Relaxed structures: amorphous SiO2/HfO2 with an oxide layer of 75% Yb and 25% Dy

Each slab has the added oxide between SiO2 below and HfO2 above. Learned potentials melted, quenched and relaxed it. DFT then relaxed only its middle, for up to 12 steps.

A slab (Dy2Hf24O108Si24Yb6), relaxed in r2SCAN:
164
Lattice="10.5 0 0 0 10.5 0 0 0 29" pbc="T T F"
O 7.549 8.555 5.189
O 10.416 8.448 5.326
O 9.002 6.321 5.37
O 5.518 10.246 5.533
O 6.22 2.295 5.721
Si 8.935 7.883 5.73
O 3.552 1.296 5.831
O 8.865 1.651 5.914
O 2.268 9.375 5.942
O 2.024 6.709 5.983
O 0.997 1.225 6.059
O 0.493 4.634 6.129
Si 5.123 1.172 6.211
O 8.237 4.099 6.18
Si 1.264 8.144 6.23
Si 6.49 9.203 6.268
Si 7.66 2.62 6.433
Si 9.44 5.14 6.399
Si 2.34 0.419 6.465
Si 1.809 5.321 6.849
Si 10.136 1.412 6.884
O 5.609 8.139 7.124
O 3.163 4.462 7.152
O 8.773 8.165 7.339
O 7.305 10.165 7.316
O 9.89 0.076 7.762
O 5.156 1.197 7.849
O 0.75 8.021 7.779
O 10.246 2.674 7.913
O 9.471 5.821 7.876
O 7.465 2.416 8.037
Si 8.641 9.618 8.041
O 2.434 0.303 8.075
O 1.423 5.681 8.402
O 5.323 3.706 8.549
Si 4.047 4.688 8.544
O 4.529 6.225 8.555
Si 0.167 6.698 8.575
Si 5.025 7.752 8.6
Si 6.013 2.256 8.746
O 3.753 8.69 9.016
Si 3.008 10.068 9.401
Si 10.231 2.799 9.562
O 8.347 9.383 9.617
O 6.199 7.893 9.656
O 3.321 4.36 9.94
O 1.299 2.712 10
O 4.061 0.502 10.226
O 6.272 1.802 10.248
O 9.707 4.24 10.152
O 10.404 6.791 10.165
O 9.385 1.637 10.309
O 1.859 9.812 10.494
Si 7.219 8.7 10.604
Si 2.255 3.654 10.896
Si 5.419 0.7 11.044
Si 10.323 5.416 11.095
O 6.268 9.868 11.331
O 1.324 4.832 11.59
O 7.773 7.764 11.735
Si 9.478 1.194 11.899
O 3.016 2.775 12.011
O 0.56 0.904 12.147
Si 1.539 10.128 12.062
O 8.699 10.343 12.339
O 5.155 1.306 12.533
O 9.732 5.891 12.5
O 0.979 8.825 12.765
O 2.83 0.213 12.942
O 9.03 2.39 12.866
Yb 9.462 8.242 12.871
Si 3.617 1.676 13.018
Yb 6.957 10.416 13.846
Dy 0.979 5.466 14.087
O 3.185 4.954 14.216
O 0.801 3.319 14.547
O 3.604 2.043 14.559
O 8.149 8.78 14.604
O 10.019 7.033 14.735
Hf 9.334 2.704 14.83
O 5.073 9.853 14.77
O 5.765 6.201 14.897
Yb 7.891 6.286 14.851
O 7.7 1.335 15.171
O 8.54 4.386 15.206
Si 4.218 5.712 15.237
Yb 2.908 10.402 15.457
O 3.575 7.139 15.677
Hf 2.551 3.405 15.806
Dy 5.319 8.256 16.112
O 1.222 9.117 16.05
O 1.414 5.099 16.231
Hf 9.891 8.323 16.249
O 4.375 4.495 16.377
O 2.008 1.541 16.457
O 9.773 1.875 16.628
O 7.964 7.159 16.783
Yb 7.9 1.026 17.275
O 3.684 9.622 17.338
O 8.877 9.544 17.621
O 0.24 7.264 17.696
O 6.32 9.895 17.833
O 2.262 3.466 17.934
Hf 0.737 1.901 18.038
Yb 5.991 4.64 18.031
O 5.669 6.857 18.066
O 7.274 2.883 18.169
Hf 1.11 5.418 18.165
Hf 1.928 8.614 18.151
O 0.835 10.417 18.253
O 2.703 6.719 18.383
O 10.111 3.984 18.512
Hf 7.393 8.205 18.472
Hf 4.731 10.152 19.16
O 9.187 1.372 19.293
O 4.373 1.594 19.327
O 4.437 4.819 19.403
Hf 8.607 3.411 19.602
Hf 4.332 6.907 19.59
Hf 9.887 9.871 19.581
O 3.422 8.753 19.658
Hf 3.148 3.221 19.767
O 7.276 4.903 19.817
O 1.55 1.852 19.931
O 5.926 8.502 19.935
O 8.576 8.46 19.946
O 0.918 8.602 19.933
O 1.734 4.843 20.013
O 5.077 3.276 21.547
O 10.329 3.279 21.537
O 5.079 6.773 21.546
O 10.33 6.771 21.537
O 5.082 10.272 21.545
O 10.333 10.271 21.537
O 2.357 3.267 21.739
O 7.604 3.271 21.742
O 2.357 6.767 21.741
O 7.606 6.77 21.742
O 2.36 10.268 21.736
O 7.607 10.27 21.738
Hf 1.247 1.517 22.021
Hf 6.494 1.52 22.03
Hf 1.244 5.018 22.024
Hf 6.492 5.021 22.032
Hf 1.247 8.516 22.021
Hf 6.495 8.521 22.03
Hf 3.828 3.266 23.131
Hf 9.082 3.271 23.124
Hf 3.829 6.766 23.131
Hf 9.083 6.769 23.125
Hf 3.829 10.266 23.128
Hf 9.083 10.269 23.122
O 5.125 1.52 23.502
O 10.377 1.522 23.491
O 5.123 5.021 23.505
O 10.375 5.023 23.498
O 5.125 8.519 23.502
O 10.377 8.519 23.493
O 2.683 1.515 23.552
O 7.938 1.52 23.552
O 2.682 5.015 23.554
O 7.935 5.02 23.555
O 2.683 8.518 23.552
O 7.937 8.522 23.553

A slab (Dy2Hf24O108Si24Yb6), relaxed in r2SCAN:
164
Lattice="10.5 0 0 0 10.5 0 0 0 29" pbc="T T F"
O 5.884 4.93 5.147
O 6.747 2.186 5.233
O 7.482 9.965 5.3
O 4.007 6.961 5.432
O 6.456 7.503 5.445
O 4.28 2.982 5.596
O 2.08 8.963 5.64
O 2.395 1.121 5.715
Si 5.82 3.424 5.803
O 1.711 3.65 5.799
O 1.597 6.34 5.769
Si 5.43 6.338 5.875
Si 7.099 0.85 6.1
Si 2.645 7.499 6.121
Si 7.484 8.54 6.111
Si 2.865 2.581 6.236
O 9.919 5.189 6.219
O 8.898 7.745 6.158
Si 1.023 4.974 6.41
Si 1.762 10.338 6.47
O 0.201 0.15 6.8
O 5.765 0.5 7
Si 9.241 6.435 7.048
O 8.332 1.097 7.12
O 6.34 3.605 7.344
O 5.428 6.012 7.49
O 7.943 5.783 7.74
O 2.886 7.628 7.726
O 7.07 8.876 7.659
O 3.097 2.569 7.836
Si 9.657 0.679 7.93
O 2.472 10.2 7.914
O 1.308 4.886 8.012
Si 6.574 5.019 8.127
O 10.321 6.966 8.169
Si 6.027 9.979 8.25
Si 3.154 8.936 8.648
O 10.076 2.051 8.724
O 4.735 9.194 8.778
O 9.398 10.049 9.047
Si 0.481 5.754 9.105
Si 3.098 2.639 9.444
O 6.468 0.403 9.5
O 6.487 4.734 9.706
O 10.095 4.568 9.754
O 3.9 1.306 9.999
Si 10.49 2.975 10.007
O 4.066 3.836 9.976
O 1.636 2.799 10.096
O 2.622 8.774 10.161
O 1.292 6.509 10.27
Si 9.144 9.46 10.541
Si 5.383 0.987 10.565
Si 5.495 3.967 10.744
O 7.984 8.355 10.675
Si 1.434 7.966 10.954
O 0.085 8.816 11.001
O 6.106 2.402 11.061
O 9.73 2.605 11.352
O 8.656 0.032 11.685
O 5.278 10.386 11.733
O 5.422 4.619 12.168
Yb 6.971 9.096 12.33
O 2.059 7.834 12.424
Dy 8.123 2.023 12.557
O 5.414 7.752 12.802
Yb 3.831 9.157 12.822
Dy 4.318 5.914 13.458
O 7.065 0.364 13.791
O 2.353 10.355 13.844
O 8.267 3.312 14.343
Yb 1.438 8.506 14.483
O 3.061 4.146 14.556
O 3.259 7.53 14.572
O 4.85 9.723 14.851
Si 6.187 0.188 15.144
O 0.251 3.448 15.053
O 10.382 7.311 15.183
O 5.266 5.665 15.361
Si 1.767 3.835 15.47
Yb 3.233 0.548 15.583
O 5.385 1.603 15.583
Si 9.195 3.666 15.586
Yb 4.821 3.755 16.069
O 1.474 5.335 16.229
Yb 4.632 7.724 16.184
O 7.052 9.748 16.156
O 2.339 2.492 16.283
O 9.217 5.235 16.285
Si 0.03 6.248 16.328
O 2.191 9.323 16.313
O 8.749 2.906 16.941
O 6.302 3.845 17.841
O 5.602 6.571 17.836
O 0.365 6.875 17.821
O 3.41 0.524 17.928
O 3.606 4.064 17.887
O 5.165 8.961 17.921
O 3.073 7.396 17.984
O 8.631 0.412 18.076
O 8.186 7.499 18.065
Hf 7.268 9.381 18.145
O 0.947 0.53 18.205
O 6.173 0.722 18.194
O 1.014 3.876 18.217
Hf 7.298 5.7 18.192
Hf 7.537 2.131 18.348
Hf 2.222 9.341 18.294
Hf 2.224 2.19 18.425
Hf 2.232 5.616 18.455
O 8.93 5.434 19.419
Hf 4.786 0.323 19.531
Hf 4.748 7.54 19.48
Hf 9.992 0.366 19.562
Hf 4.93 3.961 19.577
Hf 9.812 7.428 19.554
O 3.771 2.226 19.73
O 9.004 2.282 19.717
Hf 10.2 3.897 19.684
O 3.707 5.683 19.832
O 0.829 8.961 19.787
O 8.856 9.167 19.79
O 3.533 9.22 19.877
O 6.331 5.612 19.996
O 6.201 9.158 20.048
O 1.014 2.196 20.098
O 6.321 2.409 20.059
O 0.953 5.705 20.055
O 5.082 0.441 21.67
O 10.331 0.443 21.668
O 5.078 3.93 21.672
O 10.327 3.931 21.678
O 5.08 7.431 21.666
O 10.329 7.429 21.668
O 2.356 0.434 21.859
O 7.606 0.437 21.866
O 2.352 3.93 21.872
O 7.603 3.934 21.875
O 2.352 7.427 21.857
O 7.603 7.435 21.863
Hf 1.24 9.181 22.145
Hf 1.236 2.181 22.158
Hf 6.487 2.185 22.16
Hf 1.235 5.678 22.157
Hf 6.488 5.683 22.155
Hf 6.49 9.185 22.153
Hf 3.821 0.43 23.249
Hf 3.82 7.428 23.245
Hf 9.075 0.435 23.253
Hf 3.823 3.928 23.255
Hf 9.071 3.933 23.261
Hf 9.072 7.434 23.25
O 5.111 2.183 23.629
O 10.363 2.18 23.632
O 5.111 5.682 23.622
O 10.362 5.685 23.629
O 5.111 9.182 23.617
O 10.363 9.185 23.612
O 2.672 2.176 23.684
O 7.924 2.183 23.689
O 2.673 5.683 23.681
O 7.922 5.689 23.683
O 2.673 9.178 23.67
O 7.924 9.184 23.681

A slab (Dy2Hf24O108Si24Yb6), relaxed in r2SCAN:
164
Lattice="10.5 0 0 0 10.5 0 0 0 29" pbc="T T F"
O 0.84 8.941 5.138
O 9.098 7.178 5.381
O 3.725 9.862 5.402
O 5.346 7.885 5.457
O 8.989 4.465 5.643
O 6.382 10.398 5.592
O 1.665 0.791 5.705
O 8.192 1.866 5.798
O 4.191 5.452 5.834
Si 2.143 9.735 5.843
O 2.261 3.598 5.87
O 6.791 5.821 5.858
Si 9.937 8.491 5.917
Si 5.168 9.394 6.025
O 8.937 9.77 6.007
Si 8.383 5.905 6.127
Si 7.77 0.373 6.306
Si 5.375 6.476 6.256
Si 1.586 2.216 6.467
Si 9.028 3.075 6.495
O 0.037 2.566 6.673
Si 2.922 4.879 6.661
O 1.899 6.135 6.9
O 2.336 8.826 7.204
O 10.449 7.977 7.372
Si 1.474 7.513 7.68
O 5.347 9.317 7.654
O 8.534 5.994 7.753
O 7.542 0.557 7.901
O 2.355 1.893 7.854
O 5.153 6.781 7.853
O 8.458 3.424 7.993
O 3.437 4.273 8.092
Si 5.214 8.133 8.768
Si 2.932 2.97 8.907
Si 8.52 4.809 8.863
O 1.433 7.354 9.275
Si 7.926 0.631 9.496
O 4.001 8.636 9.629
O 1.73 3.711 9.708
O 7.155 5.142 9.659
O 9.058 1.811 9.787
O 6.461 7.765 9.767
O 3.835 2.035 9.856
O 8.794 9.848 10.027
Yb 2.754 10.171 9.959
O 9.504 4.419 10.092
O 6.611 0.824 10.375
Si 6.57 6.347 10.593
O 0.852 0.138 10.696
Si 9.344 2.972 10.846
Si 1.12 7.342 10.89
O 5.134 5.852 11.093
Si 9.987 9.861 11.132
Si 1.419 4.194 11.212
O 1.031 5.766 11.339
O 10.308 8.252 11.304
O 2.349 8.126 11.513
Yb 5.106 1.478 11.559
O 0.309 2.993 11.606
O 3.337 0.238 11.835
O 7.622 6.554 11.847
O 8.289 2.688 12.069
O 2.589 3.764 12.223
O 9.535 0.342 12.46
Yb 1.624 1.376 12.691
Yb 4.396 4.919 12.713
O 5.29 2.958 12.932
Si 8.807 1.618 13.226
Yb 3.348 8.742 13.175
Si 7.723 6.208 13.423
O 1.311 9.949 13.611
O 6.451 5.212 13.807
O 9.068 5.309 13.767
O 4.032 6.801 13.798
O 5.052 10.166 13.802
O 9.889 2.591 14.046
O 7.628 1.097 14.194
O 3.087 1.606 14.184
O 7.423 7.574 14.332
Si 4.043 0.509 14.829
Si 9.45 4.064 14.801
Dy 6.267 3.042 14.909
Dy 6.834 9.647 15.164
Si 1.367 9.855 15.228
Yb 5.459 6.478 15.298
O 3.043 9.762 15.351
O 8.167 3.678 15.68
O 0.132 4.559 15.786
O 0.641 8.511 15.765
O 5.141 1.111 15.885
O 4.96 4.49 15.934
O 0.835 0.611 16.094
O 5.351 8.416 16.064
O 9.081 9.883 17.331
O 9.069 6.413 17.399
Hf 10.178 8.123 17.465
O 3.904 6.439 17.647
O 6.342 6.375 17.618
O 6.477 10.028 17.621
O 3.743 2.838 17.684
O 6.337 2.871 17.685
Hf 10.441 4.842 17.742
O 3.952 9.969 17.837
Hf 0.017 0.874 17.875
O 0.681 2.855 17.867
Hf 5.004 4.564 17.903
Hf 5.026 1.216 18.011
O 1.03 6.61 17.999
Hf 5.002 8.206 17.989
O 0.907 9.489 18.44
O 8.824 1.309 18.974
O 8.837 4.483 18.966
Hf 7.732 6.384 19
Hf 7.783 9.917 19.057
Hf 2.342 2.912 19.151
Hf 7.6 2.918 19.215
Hf 2.591 6.283 19.19
O 8.864 8.151 19.234
Hf 2.624 10.033 19.299
O 3.615 4.588 19.428
O 3.345 8.142 19.508
O 1.14 1.142 19.636
O 3.639 1.274 19.567
O 1.114 4.684 19.607
O 6.356 4.662 19.625
O 6.314 8.2 19.588
O 6.347 1.157 19.662
O 2.219 2.919 21.284
O 7.467 2.93 21.276
O 2.221 6.425 21.283
O 7.471 6.416 21.276
O 2.217 9.921 21.284
O 7.465 9.918 21.275
O 4.941 2.924 21.47
O 10.193 2.924 21.47
O 4.944 6.422 21.468
O 10.196 6.424 21.475
O 4.939 9.924 21.471
O 10.191 9.924 21.47
Hf 0.81 1.173 21.766
Hf 6.057 1.173 21.759
Hf 0.813 4.673 21.766
Hf 6.064 4.673 21.761
Hf 0.812 8.174 21.768
Hf 6.059 8.173 21.758
Hf 3.478 2.921 22.866
Hf 8.725 2.922 22.86
Hf 3.481 6.421 22.864
Hf 8.725 6.42 22.862
Hf 3.475 9.921 22.867
Hf 8.723 9.921 22.859
O 2.184 1.171 23.238
O 7.434 1.174 23.224
O 2.189 4.674 23.236
O 7.436 4.675 23.237
O 2.187 8.174 23.239
O 7.435 8.17 23.228
O 4.627 1.173 23.291
O 9.874 1.172 23.288
O 4.631 4.672 23.289
O 9.878 4.671 23.29
O 4.629 8.171 23.287
O 9.876 8.174 23.291

A slab (Dy2Hf24O108Si24Yb6), relaxed in r2SCAN:
164
Lattice="10.5 0 0 0 10.5 0 0 0 29" pbc="T T F"
O 9.739 0.756 5.214
O 1.187 9.284 5.343
O 9.006 8.667 5.541
O 8.738 3.546 5.64
O 8.251 6.157 5.625
Si 10.173 9.781 5.8
O 3.973 8.956 5.943
O 2.245 6.961 6
O 6.047 0.08 6.059
Si 9.345 2.083 6.124
O 3.972 4.904 6.149
O 5.645 2.652 6.15
O 6.487 8.022 6.212
Si 2.411 8.58 6.215
Si 8.047 7.609 6.338
Si 8.325 4.835 6.562
Si 5.438 9.182 6.618
O 3.032 2.526 6.668
O 0.265 2.458 6.79
Si 4.377 3.445 6.782
Si 6.451 1.424 6.862
Si 2.793 5.747 6.929
O 8.058 1.578 6.984
Si 1.647 2.975 7.423
O 1.712 4.614 7.4
O 6.914 4.845 7.409
O 10.213 9.863 7.421
O 9.506 5.06 7.675
O 2.159 9.079 7.751
O 8.411 7.379 7.947
O 3.34 6.514 8.241
O 4.755 3.789 8.342
O 0.404 7.352 8.344
O 5.422 9.258 8.261
O 5.941 1.275 8.395
Si 0.667 8.96 8.365
Si 9.608 6.411 8.573
Si 6.05 4.673 8.79
O 1.731 2.239 8.852
O 6.107 6.213 9.367
Si 6.008 10.349 9.406
O 6.823 3.74 9.907
Si 3.293 6.539 9.887
O 0.767 9.445 9.878
O 9.275 6.004 10.081
O 6.543 8.994 10.271
O 2.998 0.513 10.365
Si 2.047 1.903 10.389
Si 5.883 7.487 10.437
O 4.268 7.731 10.396
O 3.878 5.143 10.46
O 1.865 6.836 10.622
O 6.273 0.905 10.669
Si 6.416 2.504 10.964
Si 1.686 10.194 10.959
O 2.461 3.171 11.234
O 0.885 1.096 11.261
O 5.015 2.996 11.562
Yb 8.057 5.394 11.623
Si 3.769 4.031 11.65
O 6.374 6.807 11.823
O 7.699 2.716 11.948
O 10.263 7.978 11.914
Si 1.31 7.561 11.961
O 2.068 9.09 12.114
O 8.348 9.515 12.988
O 3.64 4.676 13.067
O 8.535 6.699 13.236
Si 9.224 8.213 13.181
O 9.36 4.064 13.435
O 1.663 6.871 13.361
Si 7.927 3.308 13.483
O 6.854 4.532 13.546
O 4.216 10.322 13.868
Yb 6.222 6.565 14.123
Yb 2.912 8.717 14.295
O 7.506 2.15 14.536
Dy 10.418 5.766 14.529
O 4.181 7.126 14.52
Yb 7.121 10.329 14.481
O 10.047 8.1 14.608
Yb 3.516 5.137 15.042
O 6.962 8.271 15.046
O 4.052 2.408 15.078
Si 3.962 0.783 15.171
O 2.591 0.051 15.802
O 5.463 5.071 15.928
O 5.4 0.48 16.009
Dy 6.042 2.836 15.99
O 1.617 5.364 15.96
O 8.562 10.352 15.989
O 9.243 6.036 16.289
Yb 8.615 8.149 16.289
O 10.313 9.118 17.623
O 7.052 1.442 17.725
O 3.632 4.037 17.731
O 7.089 4.014 17.738
O 3.63 6.536 17.712
O 0.216 1.252 17.751
O 3.719 1.358 17.837
O 7.061 6.607 17.787
Hf 2.039 0.243 17.936
Hf 8.892 0.245 17.916
O 3.705 9.333 17.867
O 7.154 9.314 17.881
O 0.066 4.257 17.976
Hf 1.955 5.249 17.954
Hf 8.709 5.281 18.046
Hf 5.342 5.467 18.02
Hf 5.417 0.139 18.143
O 1.599 6.915 19.068
O 9.038 6.921 19.191
Hf 3.553 7.957 19.242
Hf 0.162 2.721 19.307
Hf 3.66 2.761 19.344
O 8.89 1.697 19.445
Hf 7.125 2.739 19.372
Hf 7.07 7.995 19.353
Hf 0.069 8.221 19.364
O 1.918 1.647 19.489
O 5.309 6.911 19.526
O 5.404 1.609 19.618
O 5.372 4.184 19.721
O 1.823 9.444 19.665
O 1.941 4.155 19.763
O 8.735 4.182 19.817
O 5.412 9.385 19.794
O 8.874 9.471 19.794
O 0.091 3.011 21.428
O 3.616 3.012 21.431
O 7.104 3.009 21.434
O 0.106 8.262 21.426
O 3.626 8.264 21.424
O 7.116 8.261 21.429
O 0.107 0.289 21.619
O 3.612 0.291 21.617
O 7.11 0.291 21.626
O 0.108 5.537 21.626
O 3.614 5.538 21.627
O 7.11 5.54 21.632
Hf 1.859 4.431 21.911
Hf 5.362 4.426 21.92
Hf 8.856 4.425 21.917
Hf 1.86 9.68 21.904
Hf 5.362 9.676 21.907
Hf 8.858 9.675 21.91
Hf 0.103 1.763 23.011
Hf 3.608 1.761 23.012
Hf 7.106 1.762 23.019
Hf 0.112 7.014 23.012
Hf 3.617 7.016 23.011
Hf 7.114 7.016 23.018
O 1.857 0.621 23.429
O 5.354 0.616 23.435
O 8.859 0.616 23.437
O 1.851 3.061 23.378
O 5.356 3.059 23.396
O 8.85 3.059 23.395
O 1.863 5.875 23.435
O 5.361 5.871 23.443
O 8.865 5.869 23.441
O 1.867 8.314 23.375
O 5.367 8.313 23.387
O 8.863 8.312 23.389

A slab (Dy2Hf24O108Si24Yb6), relaxed in r2SCAN:
164
Lattice="10.5 0 0 0 10.5 0 0 0 29" pbc="T T F"
O 8.508 2.124 5.285
O 2.84 7.321 5.335
O 8 7.351 5.296
O 0.157 7.94 5.252
O 0.565 1.267 5.439
O 2.162 9.77 5.449
O 5.884 2.443 5.524
O 5.411 6.386 5.5
O 3.276 1.653 5.656
O 7.429 4.682 5.653
O 9.048 9.944 5.651
Si 1.643 8.293 5.832
Si 9.534 1 5.918
Si 9.2 8.319 5.902
Si 7.337 3.072 5.958
Si 6.974 6.236 5.971
Si 1.981 0.748 6.065
Si 3.934 6.487 6.194
O 3.195 5.057 6.419
Si 4.66 1.943 6.474
O 4.979 0.571 7.29
O 1.437 8.235 7.429
O 9.583 1.3 7.521
O 9.196 7.953 7.505
O 7.467 2.858 7.566
O 4.41 3.12 7.563
O 7.012 6.582 7.573
O 4.149 7.168 7.636
O 1.915 0.639 7.71
Si 3.121 4.091 7.707
O 1.792 3.168 7.839
O 7.395 0.229 8.136
Si 8.22 1.629 8.325
Si 5.835 0.018 8.543
Si 8.152 7.243 8.533
Si 1.863 1.843 8.802
O 5.411 9.012 8.806
O 1.159 6.18 8.871
O 8.981 5.936 9.028
Si 1.442 7.801 8.953
Si 4.339 7.868 9.045
O 3.502 4.781 9.18
O 10.426 3.926 9.577
Si 10.385 5.509 9.641
O 2.868 8.288 9.567
O 0.584 1.548 9.788
O 3.065 1.965 9.802
O 8.512 2.043 9.867
O 7.688 7.963 9.874
O 5.771 0.765 9.995
O 0.345 8.336 10.026
O 4.88 6.835 10.156
Si 9.987 2.577 10.349
Si 4.108 5.471 10.534
Dy 4.708 2.455 10.934
O 0.025 5.986 11.193
O 5.152 4.535 11.317
Si 7.719 7.51 11.482
Si 0.095 7.614 11.486
O 2.83 5.686 11.564
O 10.039 2.942 11.912
O 7.479 5.996 11.882
Yb 6.759 0.169 11.978
O 9.168 8.06 12.031
O 6.61 8.507 12.101
O 1.353 7.802 12.462
Dy 1.665 3.61 12.616
O 6.23 2.255 12.661
O 8.522 0.381 12.831
O 3.491 2.5 12.767
Si 2.458 6.681 12.898
Yb 6.629 4.525 13.121
O 0.997 1.26 13.338
O 3.734 7.373 13.483
O 5.263 10.384 13.496
Yb 9.435 1.852 13.686
O 1.751 5.556 13.831
Yb 5.571 8.21 13.883
Hf 4.8 1.714 14.156
O 8.514 3.815 14.516
O 6.195 6.092 14.612
O 1.265 3.265 14.747
O 5.235 3.674 14.703
Si 1.431 1.618 14.821
O 2.927 1.304 15.341
O 6.946 8.697 15.341
O 0.214 1.164 15.829
Yb 1.431 5.008 15.928
Si 8.845 4.457 15.98
O 9.691 5.892 16.027
O 5.278 1.385 16.113
Hf 5.46 5.048 16.09
O 3.511 5.854 16.333
O 7.47 4.32 16.902
Si 6.962 8.76 16.881
O 9.895 3.627 16.971
Hf 3.584 1.816 17.267
O 1.966 3.212 17.448
O 4.89 3.45 17.533
O 8.438 8.301 17.527
O 5.377 8.424 17.488
O 1.919 8.181 17.577
O 7.019 10.219 17.606
Hf 0.221 1.763 17.751
Yb 6.56 1.814 17.841
Hf 9.989 7.005 17.901
Hf 3.715 7.143 17.895
O 2.053 0.667 18.044
O 1.077 5.71 17.995
O 5.532 5.963 18.01
O 8.697 1.819 18.189
O 4.667 0.869 18.602
O 10.366 0.097 18.919
Hf 8.724 3.871 18.931
O 8.941 5.781 18.876
Hf 1.612 9.451 19.049
Hf 1.856 4.334 19.192
Hf 5.056 4.495 19.24
Hf 8.439 9.97 19.227
O 3.372 5.745 19.326
Hf 5.45 9.693 19.261
O 0.105 3.168 19.547
O 6.852 3.406 19.532
O 0.012 8.155 19.56
O 3.575 8.612 19.555
O 3.474 3.173 19.674
O 7.032 8.471 19.725
O 6.943 0.598 19.824
O 1.735 4.291 21.283
O 5.232 4.298 21.281
O 8.734 4.292 21.278
O 1.736 9.54 21.282
O 5.233 9.547 21.279
O 8.73 9.543 21.279
O 1.733 1.762 21.475
O 5.232 1.77 21.473
O 8.734 1.765 21.475
O 1.733 7.012 21.476
O 5.233 7.02 21.48
O 8.733 7.015 21.47
Hf 3.482 2.883 21.764
Hf 6.984 2.883 21.762
Hf 10.484 2.879 21.764
Hf 3.482 8.132 21.766
Hf 6.984 8.133 21.762
Hf 10.484 8.129 21.762
Hf 1.732 0.293 22.866
Hf 5.232 0.297 22.863
Hf 8.732 0.294 22.864
Hf 1.732 5.543 22.868
Hf 5.232 5.546 22.867
Hf 8.732 5.545 22.862
O 10.483 4.249 23.236
O 3.484 4.25 23.239
O 6.983 4.251 23.236
O 3.484 9.501 23.239
O 6.983 9.501 23.237
O 10.481 9.499 23.233
O 3.482 1.442 23.29
O 6.982 1.444 23.288
O 10.483 1.44 23.294
O 3.481 6.692 23.294
O 6.986 6.693 23.289
O 10.48 6.691 23.291

A slab (Dy2Hf24O108Si24Yb6), relaxed in r2SCAN:
164
Lattice="10.5 0 0 0 10.5 0 0 0 29" pbc="T T F"
O 2.934 7.616 5.009
O 2.021 5.082 5.162
O 2.283 10.496 5.377
O 10.009 3.853 5.528
O 4.697 5.555 5.567
Si 3.159 6.142 5.693
O 1.854 2.555 5.782
O 7.084 4.106 5.783
Si 2.674 8.983 5.891
Si 1.091 3.98 5.961
O 6.705 0.15 6.141
O 4.266 1.364 6.349
O 9.384 10.019 6.338
Si 2.622 1.268 6.361
Si 8.585 3.684 6.374
Si 6.032 5.204 6.457
O 4.204 9.258 6.468
Si 5.177 0.056 6.748
O 8.49 2.088 6.718
O 6.965 6.523 6.71
O 1.292 8.655 6.722
Si 8.154 0.487 6.869
O 9.471 7.399 6.941
Si 10.236 8.835 7.134
O 2.877 6.383 7.28
O 1.141 4.42 7.527
O 8.774 4.814 7.555
Si 8.352 6.4 7.573
O 2.164 1.002 7.921
O 5.543 4.683 7.931
Si 2.068 5.465 8.343
O 5.476 10.496 8.311
O 8.065 0.122 8.447
O 10.206 9.215 8.714
O 6.347 2.358 9.232
O 3.269 4.715 9.198
O 8.163 6.745 9.151
Si 4.805 5.219 9.254
O 1.001 6.032 9.385
Si 2.449 0.98 9.535
O 4.852 6.838 9.525
Si 5.543 0.972 9.588
Si 9.067 10.031 9.563
O 3.964 1.381 9.877
O 1.39 2.059 10.232
O 8.383 3.908 10.209
O 2.078 10.046 10.292
Si 6.888 3.376 10.374
O 5.758 4.615 10.427
O 9.64 0.742 10.483
O 8.355 8.969 10.547
Si 8.106 7.396 10.625
Dy 10.295 4.823 10.665
O 6.32 0.304 10.784
Si 5.117 7.288 11.071
Si 0.287 1.519 11.318
O 6.727 7.057 11.389
O 4.724 8.792 11.437
O 9.258 6.653 11.548
Si 1.544 9.617 11.787
O 6.52 2.884 11.888
O 0.335 8.558 11.879
O 10.316 2.878 12.115
O 4.381 6.263 12.064
O 1.125 6.001 12.312
O 0.974 0.525 12.39
Si 10.495 7.131 12.599
Yb 6.435 0.893 12.715
O 2.612 8.945 12.801
Dy 5.963 4.793 12.911
Si 4.241 9.241 12.957
O 8.424 4.412 13.122
O 4.503 0.264 13.267
O 8.448 1.567 13.399
Si 9.175 2.985 13.362
Yb 2.905 6.302 13.637
O 3.997 4.388 13.783
O 7.123 9.752 13.913
O 4.735 8.124 14.037
O 10.175 7.119 14.167
O 7.051 6.276 14.443
O 6.569 3.582 14.843
O 9.696 3.344 14.884
Hf 6.643 8.16 15.006
Hf 8.226 4.885 15.2
O 1.73 4.998 15.204
Yb 8.452 0.305 15.264
O 2.3 7.786 15.291
O 10.47 0.666 15.452
Hf 3.346 3.756 15.513
O 2.498 1.929 15.713
Hf 0.748 6.689 16.008
Yb 1.555 9.959 15.986
O 8.203 8.883 16.159
O 7.249 1.526 16.411
Yb 0.55 2.44 16.387
Si 6.452 2.89 16.351
O 4.108 5.384 16.445
O 9.476 5.73 16.569
O 4.857 2.676 16.698
O 5.772 8.156 16.681
O 0.192 8.464 16.835
Yb 3.812 7.863 16.988
O 7.402 4.113 17.06
O 3.428 10.011 17.094
O 1.917 6.535 17.742
O 2.417 3.435 17.834
O 1.352 0.76 17.852
Hf 3.427 1.337 17.952
Hf 8.969 8.714 17.986
O 10.142 3.435 18.078
Hf 3.881 4.95 18.369
Hf 8.818 4.933 18.434
O 9.318 0.039 18.505
O 4.713 6.76 18.622
O 8.004 6.88 18.565
O 5.161 3.699 19.108
O 4.702 0.78 19.449
Hf 1.059 3.462 19.543
O 0.035 8.508 19.459
O 7.018 9.217 19.499
Hf 0.457 0.136 19.614
Hf 1.361 7.051 19.607
Hf 6.305 7.354 19.618
O 2.373 1.817 19.843
O 10.332 5.32 19.836
O 2.509 5.11 19.88
O 2.91 8.282 19.95
O 7.781 4.494 20.097
O 10.237 1.86 20.314
Hf 5.969 10.485 20.756
Hf 6.005 3.782 20.861
O 5.147 5.727 20.927
O 6.87 1.922 21.039
O 7.521 6.949 21.235
O 5.47 8.416 21.444
O 1.943 10.224 21.442
O 1.578 3.58 21.567
O 1.797 6.84 21.582
O 9.954 10.199 21.566
Hf 3.154 1.588 21.704
Hf 8.793 5.268 21.822
O 9.839 7.058 21.82
Hf 8.76 1.445 21.856
O 4.202 3.406 21.857
Hf 3.097 5.201 21.881
Hf 3.385 8.625 21.891
O 4.381 0.049 22.129
O 9.448 3.364 22.061
Hf 8.456 8.568 22.227
O 7.453 10.361 22.225
O 6.884 4.78 22.601
Hf 6.01 6.644 22.68
O 4.015 6.791 22.942
Hf 0.761 10.298 23.155
Hf 0.585 3.413 23.261
Hf 0.7 6.951 23.281
O 1.973 1.629 23.367
O 9.969 1.448 23.549
O 2.054 8.676 23.521
O 1.966 5.055 23.59
O 9.989 5.239 23.602
O 7.286 7.771 23.632
O 10.027 8.708 23.706
